Relaxed crystal structures

Fe5GaGe2 (P2/c), relaxed in r2SCAN:
{"group": "P2/c", "cell": {"a": 6.918, "b": 4.331, "c": 6.886, "beta": 102.71}, "sites": [["Fe", "2e", 0, 0.223, 0.25], ["Fe", "4g", 0.1304, 0.2525, 0.6175], ["Fe", "4g", 0.3833, 0.2407, 0.369], ["Ga", "2f", 0.5, 0.7384, 0.25], ["Ge", "4g", 0.2331, 0.2549, 0.9888]]}

Fe7Si2 (P-3m1), relaxed in r2SCAN:
{"group": "P-3m1", "cell": {"a": 4.01, "c": 7.3}, "sites": [["Fe", "1a", 0, 0, 0], ["Fe", "2c", 0, 0, 0.3343], ["Fe", "2d", "1/3", "2/3", 0.1088], ["Fe", "2d", "1/3", "2/3", 0.4343], ["Si", "2d", "1/3", "2/3", 0.7759]]}
